Relaxed structures: AgHg2AlS4

In AgHg2AlS4, one Hg atom in 8 was replaced by In or Sb. All runs used one cell of 32 atoms, in which the atoms and the lattice relaxed.

AgHg2AlS4 (I-42m), relaxed in r2SCAN+rVV10:
{"group": "I-42m", "cell": {"a": 5.814, "c": 10.978}, "sites": [["Ag", "2a", 0, 0, 0], ["Al", "2b", 0, 0, 0.5], ["Hg", "4d", 0, 0.5, 0.25], ["S", "8i", 0.229, 0.229, 0.3865]]}

In substituting for Hg in AgHg2AlS4 (I-42m), 1 in 8, relaxed in r2SCAN:
{"group": "I-4", "cell": {"a": 8.291, "c": 22.126}, "sites": [["Ag", "8g", 0.2483, 0.2515, 0.8752], ["Al", "8g", 0.2471, 0.7509, 0.8757], ["Hg", "2a", 0, 0, 0], ["Hg", "2b", 0, 0, 0.5], ["Hg", "2c", 0, 0.5, 0.25], ["Hg", "4e", 0, 0, 0.2456], ["Hg", "4f", 0, 0.5, 0.0033], ["In", "2d", 0, 0.5, 0.75], ["S", "8g", 0.0211, 0.7475, 0.9323], ["S", "8g", 0.0216, 0.2523, 0.1807], ["S", "8g", 0.0221, 0.7538, 0.4298], ["S", "8g", 0.0234, 0.2545, 0.684]]}

In substituting for Hg in AgHg2AlS4 (I-42m), 1 in 8, relaxed in PBEsol:
{"group": "I-4", "cell": {"a": 8.162, "c": 22.224}, "sites": [["Ag", "8g", 0.2475, 0.2522, 0.8746], ["Al", "8g", 0.2483, 0.7516, 0.876], ["Hg", "2a", 0, 0, 0], ["Hg", "2b", 0, 0, 0.5], ["Hg", "2c", 0, 0.5, 0.25], ["Hg", "4e", 0, 0, 0.2461], ["Hg", "4f", 0, 0.5, 0.0026], ["In", "2d", 0, 0.5, 0.75], ["S", "8g", 0.0169, 0.7533, 0.4302], ["S", "8g", 0.0175, 0.2521, 0.1808], ["S", "8g", 0.0175, 0.7481, 0.9323], ["S", "8g", 0.0198, 0.2514, 0.6834]]}

In substituting for Hg in AgHg2AlS4 (I-42m), 1 in 8, relaxed in r2SCAN+rVV10:
{"group": "I-4", "cell": {"a": 8.257, "c": 21.971}, "sites": [["Ag", "8g", 0.2478, 0.2521, 0.875], ["Al", "8g", 0.2473, 0.7511, 0.8758], ["Hg", "2a", 0, 0, 0], ["Hg", "2b", 0, 0, 0.5], ["Hg", "2c", 0, 0.5, 0.25], ["Hg", "4e", 0, 0, 0.2457], ["Hg", "4f", 0, 0.5, 0.0036], ["In", "2d", 0, 0.5, 0.75], ["S", "8g", 0.0206, 0.7471, 0.9325], ["S", "8g", 0.0207, 0.2526, 0.1806], ["S", "8g", 0.0209, 0.7539, 0.4297], ["S", "8g", 0.0229, 0.2542, 0.6839]]}

Sb substituting for Hg in AgHg2AlS4 (I-42m), 1 in 8, relaxed in r2SCAN:
{"group": "I-4", "cell": {"a": 8.321, "c": 22.241}, "sites": [["Ag", "8g", 0.2477, 0.7483, 0.625], ["Al", "8g", 0.246, 0.2539, 0.1227], ["Hg", "2a", 0, 0, 0], ["Hg", "2b", 0, 0, 0.5], ["Hg", "2c", 0, 0.5, 0.25], ["Hg", "4e", 0, 0, 0.243], ["Hg", "4f", 0, 0.5, 0.5009], ["S", "8g", 0.0185, 0.7492, 0.4322], ["S", "8g", 0.0211, 0.2542, 0.1802], ["S", "8g", 0.0236, 0.7502, 0.9312], ["S", "8g", 0.0253, 0.2394, 0.6804], ["Sb", "2d", 0, 0.5, 0.75]]}

Sb substituting for Hg in AgHg2AlS4 (I-42m), 1 in 8, relaxed in PBEsol:
{"group": "I-4", "cell": {"a": 8.182, "c": 22.377}, "sites": [["Ag", "8g", 0.2467, 0.2517, 0.8745], ["Al", "8g", 0.2453, 0.2542, 0.1224], ["Hg", "2a", 0, 0, 0], ["Hg", "2b", 0, 0, 0.5], ["Hg", "2c", 0, 0.5, 0.25], ["Hg", "4e", 0, 0, 0.2443], ["Hg", "4f", 0, 0.5, 0.5006], ["S", "8g", 0.0132, 0.7492, 0.4321], ["S", "8g", 0.0174, 0.2538, 0.1805], ["S", "8g", 0.0198, 0.7502, 0.9315], ["S", "8g", 0.0215, 0.2388, 0.6797], ["Sb", "2d", 0, 0.5, 0.75]]}

Sb substituting for Hg in AgHg2AlS4 (I-42m), 1 in 8, relaxed in r2SCAN+rVV10:
{"group": "I-4", "cell": {"a": 8.292, "c": 22.044}, "sites": [["Ag", "8g", 0.2458, 0.7473, 0.6253], ["Al", "8g", 0.2451, 0.7458, 0.3774], ["Hg", "2a", 0, 0, 0], ["Hg", "2b", 0, 0, 0.5], ["Hg", "2c", 0, 0.5, 0.25], ["Hg", "4e", 0, 0, 0.2424], ["Hg", "4f", 0, 0.5, 0.501], ["S", "8g", 0.0167, 0.749, 0.4323], ["S", "8g", 0.0196, 0.2548, 0.1799], ["S", "8g", 0.0235, 0.7504, 0.9311], ["S", "8g", 0.0255, 0.2379, 0.6806], ["Sb", "2d", 0, 0.5, 0.75]]}
